Relaxed structures from a DFT study of anatase TiO2 with 1 Zn for Ti and 1 O vacancy in 12 formula units; lowest arrangement found, stress-free

They can include metastable forms, forms that only their symmetry keeps from distorting, and reference structures, such as a clean host or a free molecule. Many lattices were held, and may come from another functional. Learned potentials proposed many of the starting structures, and made any amorphous part.

A crystal, started in the anatase structure (23 O, 11 Ti and 1 Zn atoms), loosely relaxed in PBEsol with the lattice free:
35
Lattice="7.4598 -0.01 -0.0065 1.8535 5.7529 4.91 1.8683 -5.7197 4.8641" pbc="T T T"
O 7.452 0.033 1.985
O 3.734 0.066 1.973
Ti 7.477 -1.87 2.373
Ti 3.699 -1.814 2.428
Ti 7.467 1.926 2.432
Ti 3.706 1.735 2.625
O 1.86 -1.868 2.848
O 5.598 -1.837 2.832
O 1.833 1.911 2.966
O 5.613 1.906 2.99
O 3.717 -1.811 4.403
O 7.476 -1.809 4.395
O 3.719 1.923 4.545
O 7.462 1.911 4.533
Ti 5.608 -1.618 4.78
Zn 5.608 5.619 4.839
Ti 9.309 -5.685 4.859
Ti 9.316 -1.875 4.916
Ti 5.624 1.996 4.937
Ti 9.29 1.925 4.989
O 9.298 -3.753 5.332
O 9.342 0.024 5.338
O 9.325 3.875 5.33
O 5.579 3.757 5.396
O 5.558 0.047 5.478
O 5.604 -2.734 6.181
O 9.345 -1.907 6.89
O 9.308 1.946 6.924
O 5.608 2.021 7.025
Ti 9.29 -0.003 7.327
Ti 5.6 0.3 7.481
O 7.418 -0.161 7.573
O 3.769 -0.129 7.748
O 9.35 0.214 9.261
O 5.575 0.3 9.371

A crystal, started in the anatase structure (Ti11ZnO23), relaxed in PBEsol with the lattice free:
{"group": "Cm", "cell": {"a": 10.576, "b": 11.163, "c": 7.625, "beta": 111.85}, "sites": [["O", "2a", 0.0351, 0.5, 0.512], ["O", "2a", 0.042, 0.5, 0.0267], ["O", "2a", 0.2212, 0, 0.101], ["O", "2a", 0.2329, 0, 0.5881], ["O", "2a", 0.2893, 0.5, 0.391], ["O", "2a", 0.3912, 0.5, 0.7872], ["O", "2a", 0.4295, 0.5, 0.1749], ["O", "4b", 0.0514, 0.1624, 0.525], ["O", "4b", 0.0591, 0.1686, 0.0287], ["O", "4b", 0.2006, 0.3331, 0.5987], ["O", "4b", 0.2088, 0.3389, 0.0665], ["O", "4b", 0.2973, 0.1814, 0.3865], ["O", "4b", 0.3011, 0.1663, 0.889], ["O", "4b", 0.4588, 0.1709, 0.7222], ["O", "4b", 0.4604, 0.1728, 0.2216], ["Ti", "2a", 0.0203, 0, 0.0164], ["Ti", "2a", 0.2295, 0.5, 0.5856], ["Ti", "2a", 0.2412, 0.5, 0.139], ["Ti", "4b", 0.2549, 0.1645, 0.6161], ["Ti", "4b", 0.262, 0.1709, 0.1194], ["Ti", "4b", 0.4992, 0.1762, 0.4941], ["Ti", "4b", 0.4996, 0.1693, 0.9875], ["Zn", "2a", 0.0046, 0, 0.462]]}

A crystal, started in the anatase structure (Ti11ZnO23), relaxed in r2SCAN+rVV10 with the lattice free:
{"group": "Cm", "cell": {"a": 10.558, "b": 11.178, "c": 7.609, "beta": 111.74}, "sites": [["O", "2a", 0.0347, 0.5, 0.5101], ["O", "2a", 0.0417, 0.5, 0.0268], ["O", "2a", 0.2219, 0, 0.1049], ["O", "2a", 0.2324, 0, 0.5859], ["O", "2a", 0.2884, 0.5, 0.3899], ["O", "2a", 0.3967, 0.5, 0.7823], ["O", "2a", 0.43, 0.5, 0.1746], ["O", "4b", 0.051, 0.1626, 0.5251], ["O", "4b", 0.059, 0.1688, 0.0278], ["O", "4b", 0.2009, 0.3338, 0.603], ["O", "4b", 0.2091, 0.3393, 0.0644], ["O", "4b", 0.2965, 0.1832, 0.3866], ["O", "4b", 0.3006, 0.1647, 0.8892], ["O", "4b", 0.4582, 0.1705, 0.722], ["O", "4b", 0.4607, 0.1733, 0.2219], ["Ti", "2a", 0.0213, 0, 0.0157], ["Ti", "2a", 0.2307, 0.5, 0.5869], ["Ti", "2a", 0.2417, 0.5, 0.1376], ["Ti", "4b", 0.2535, 0.1642, 0.6158], ["Ti", "4b", 0.2616, 0.1713, 0.1198], ["Ti", "4b", 0.4994, 0.1759, 0.4947], ["Ti", "4b", 0.4996, 0.169, 0.9873], ["Zn", "2a", 0.0036, 0, 0.4645]]}

A crystal, started in the anatase structure (Ti11ZnO23), relaxed in LDA with the lattice free:
{"group": "Cm", "cell": {"a": 10.496, "b": 11.069, "c": 7.553, "beta": 111.94}, "sites": [["O", "2a", 0.0341, 0.5, 0.5113], ["O", "2a", 0.0422, 0.5, 0.0302], ["O", "2a", 0.2221, 0, 0.1014], ["O", "2a", 0.2321, 0, 0.5837], ["O", "2a", 0.2899, 0.5, 0.3912], ["O", "2a", 0.3912, 0.5, 0.788], ["O", "2a", 0.4313, 0.5, 0.178], ["O", "4b", 0.051, 0.1619, 0.5271], ["O", "4b", 0.0594, 0.1687, 0.0298], ["O", "4b", 0.2005, 0.3329, 0.5986], ["O", "4b", 0.2087, 0.3392, 0.0626], ["O", "4b", 0.2969, 0.1829, 0.3858], ["O", "4b", 0.3008, 0.1656, 0.8883], ["O", "4b", 0.4587, 0.1699, 0.7223], ["O", "4b", 0.4609, 0.1734, 0.2218], ["Ti", "2a", 0.0214, 0, 0.0181], ["Ti", "2a", 0.2292, 0.5, 0.5854], ["Ti", "2a", 0.2422, 0.5, 0.1379], ["Ti", "4b", 0.2544, 0.1645, 0.615], ["Ti", "4b", 0.2619, 0.1712, 0.1182], ["Ti", "4b", 0.4989, 0.1762, 0.4945], ["Ti", "4b", 0.4999, 0.1689, 0.9883], ["Zn", "2a", 0.0037, 0, 0.4644]]}
